Relaxed crystal structures

Zr3PtC (Cmcm), relaxed in r2SCAN:
{"group": "Cmcm", "cell": {"a": 3.37, "b": 11.694, "c": 8.983}, "sites": [["Zr", "4c", 0, 0.0588, 0.25], ["Zr", "8f", 0, 0.3721, 0.0594], ["Pt", "4c", 0, 0.7481, 0.25], ["C", "4a", 0, 0, 0]]}

Zr3PdC (Cmcm), relaxed in r2SCAN:
{"group": "Cmcm", "cell": {"a": 3.344, "b": 11.757, "c": 9.015}, "sites": [["Zr", "4c", 0, 0.0583, 0.25], ["Zr", "8f", 0, 0.3738, 0.0599], ["Pd", "4c", 0, 0.7489, 0.25], ["C", "4a", 0, 0, 0]]}
